Relaxed structures from a DFT study of these cases:
- HfCl4 adsorbed on a full inhibitor layer of butanethiol (bound by BuSH → C4H9S* + H*; 5.1 per nm²) on bare C54-TiSi2(001)
- the reaction HfCl4 → HfCl3* + Cl* at a full inhibitor layer of butanethiol (bound by BuSH → C4H9S* + H*; 5.1 per nm²) on bare C54-TiSi2(001)
- the reaction [C4H9S]* + HfCl4 → Cl* + [C4H9S]HfCl3 at a full inhibitor layer of butanethiol (bound by BuSH → C4H9S* + H*; 5.1 per nm²) on bare C54-TiSi2(001)
- HfCl4 adsorbed on a full inhibitor layer of butanethiol (bound by BuSH → C4H9S* + H*; 5.1 per nm²), less one molecule per cell, on bare C54-TiSi2(001)
- the reaction [C4H9S]* + HfCl4 → Cl* + [C4H9S]HfCl3 at a full inhibitor layer of butanethiol (bound by BuSH → C4H9S* + H*; 5.1 per nm²), less one molecule per cell, on bare C54-TiSi2(001)

They can include metastable forms and reference structures, such as a clean host or a free molecule. Learned potentials proposed many of the starting structures, and made any amorphous part.

A slab (C24ClH61S6Si64Ti32), relaxed in r2SCAN+rVV10 with the first 48 atoms held:
188
Lattice="12.5473 0 0 -1.763 12.492 0 0 0 30" pbc="T T F"
Si 4.962 0.254 6
Ti 2.242 0.781 6
Si 12.07 1.307 6
Si 9.447 1.816 6
Ti 6.727 2.342 6
Si 4.008 2.869 6
Si 1.384 3.377 6
Ti 11.212 3.904 6
Si 8.493 4.43 6
Si 5.869 4.939 6
Ti 3.15 5.465 6
Si 0.43 5.992 6
Si 10.354 6.5 6
Ti 7.634 7.027 6
Si 4.915 7.553 6
Si 2.292 8.062 6
Ti -0.428 8.588 6
Si 9.4 9.115 6
Si 6.776 9.623 6
Ti 4.057 10.15 6
Si 1.338 10.676 6
Si -1.286 11.184 6
Ti 8.542 11.711 6
Si 5.822 12.238 6
Ti 0 0 8.127
Si 9.828 0.527 8.127
Si 7.204 1.035 8.127
Ti 4.485 1.562 8.127
Si 1.765 2.088 8.127
Si 11.689 2.596 8.127
Ti 8.97 3.123 8.127
Si 6.25 3.65 8.127
Si 3.627 4.158 8.127
Ti 0.907 4.684 8.127
Si 10.735 5.211 8.127
Si 8.112 5.719 8.127
Ti 5.392 6.246 8.127
Si 2.673 6.773 8.127
Si 0.049 7.281 8.127
Ti 9.877 7.808 8.127
Si 7.158 8.334 8.127
Si 4.534 8.842 8.127
Ti 1.815 9.369 8.127
Si -0.905 9.896 8.127
Si 9.019 10.404 8.127
Ti 6.299 10.931 8.127
Si 3.58 11.457 8.127
Si 0.956 11.965 8.127
Si -0.009 3.644 10.236
Si 9.905 4.15 10.25
Ti 7.208 4.65 10.222
Ti 3.616 7.803 10.248
Si 5.342 9.855 10.225
Si 9.86 11.433 10.248
Si 3.57 0.499 10.254
Si 0.906 1.033 10.252
Ti 10.774 1.567 10.349
Si 8.035 2.085 10.318
Si 5.457 2.569 10.311
Ti 2.678 3.156 10.306
Si 4.479 5.186 10.297
Si 1.831 5.731 10.277
Ti 11.657 6.244 10.299
Si 8.924 6.776 10.253
Si 6.321 7.221 10.301
Si 0.89 8.29 10.252
Si 10.755 8.846 10.258
Si 2.764 10.403 10.314
Ti 0.012 10.935 10.323
Si 7.242 12.008 10.299
Ti 4.511 12.48 10.345
Ti 8.057 9.403 10.374
Si 5.602 11.149 12.203
Si 11.398 0.115 12.317
Si 3.1 1.692 12.254
Si -0.381 4.787 12.287
Si 2.738 8.945 12.31
Si 0.349 9.416 12.301
Ti 0.476 2.321 12.407
Si 7.807 3.403 12.366
Ti 9.487 5.479 12.377
Si 6.869 5.853 12.369
Si 3.888 6.485 12.351
Si 10.99 7.541 12.418
Si 8.389 7.95 12.426
Ti 5.779 8.544 12.393
Ti 10.302 10.033 12.44
Si 10.376 3.01 12.52
Ti 4.954 3.824 12.47
Si 2.216 4.526 12.516
Ti 1.227 6.953 12.504
Ti 2.27 11.688 12.484
Si -0.417 12.325 12.477
Ti 8.539 0.844 12.645
Si 5.717 1.243 12.621
Si 7.898 10.892 12.646
H 6.952 1.016 13.532
H 5.974 5.2 13.504
H 4.823 7.239 13.451
H 5.516 2.5 13.621
H 10.568 6.448 13.618
H 7.251 8.363 13.6
H 4.979 0.254 13.693
S 4.045 10.013 13.748
S 11.549 2.292 14.412
S 3.291 3.765 14.408
S 0.546 11.557 14.404
S 8.945 10.006 14.575
S 0.722 6.753 14.811
Cl 8.7 0.784 15.01
H 2.375 1.405 14.952
H 3.705 6.061 14.979
H 11.633 4.621 15.103
H -0.632 8.709 15.058
H 9.442 12.283 15.243
H 1.062 9.074 15.329
C 2.273 0.492 15.545
C 11.517 3.662 15.618
H 5.766 4.644 15.576
C 3.671 5.136 15.561
C 0.274 8.358 15.564
H 3.551 8.598 15.624
C 3.885 9.636 15.557
C 9.574 11.303 15.706
H 5.966 9.179 15.779
H 10.643 11.105 15.814
H 3.104 10.307 15.919
H 5.591 10.884 15.942
H 1.276 0.495 15.993
H 4.342 0.458 16.124
H 10.521 3.618 16.07
H 1.037 3.576 16.178
H 2.825 5.219 16.248
C 5.238 9.879 16.204
C 4.979 4.895 16.295
H 5.483 6.973 16.394
C 3.357 0.417 16.605
C 0.059 3.466 16.661
H 7.767 11.353 16.832
H 4.885 4.033 16.964
C 8.832 11.222 17.033
H 0.019 2.441 17.051
H 3.158 2.504 17.052
H 7.527 5.725 17.106
C 5.399 6.128 17.087
C 0.039 8.302 17.064
H 1.534 11.948 17.134
H -0.754 7.58 17.29
H -0.021 5.467 17.413
H -0.347 9.285 17.368
H 11.016 0.773 17.537
H 8.963 10.223 17.467
C 3.217 1.561 17.606
H 1.673 7.007 17.593
H 2.067 8.714 17.633
C 5.189 9.738 17.727
C -0.066 4.452 17.816
C 6.721 5.933 17.815
H 4.609 6.391 17.801
H -1.101 11.984 17.815
C 1.283 7.989 17.884
H 4.733 8.78 17.996
C 9.294 12.286 18.029
H 2.26 1.461 18.129
H 5.315 1.765 18.11
H 6.22 9.701 18.092
H 3.4 10.918 18.116
H 4.898 11.843 18.138
H 11.496 4.343 18.282
H 2.018 4.372 18.421
H 6.999 6.822 18.384
C 4.452 10.883 18.407
H 6.666 5.091 18.51
C 4.355 1.623 18.614
C 10.685 12.032 18.598
C 1.024 4.256 18.863
H 8.574 12.327 18.852
H 10.716 11.082 19.138
H 4.421 0.701 19.197
H 0.197 0.328 19.294
H 4.218 2.45 19.314
H 0.976 3.254 19.298
C 1.013 8.027 19.381
H 4.485 10.789 19.495
H 0.935 4.978 19.676
H 0.216 7.329 19.65
H 0.695 9.024 19.694
H 1.9 7.761 19.96
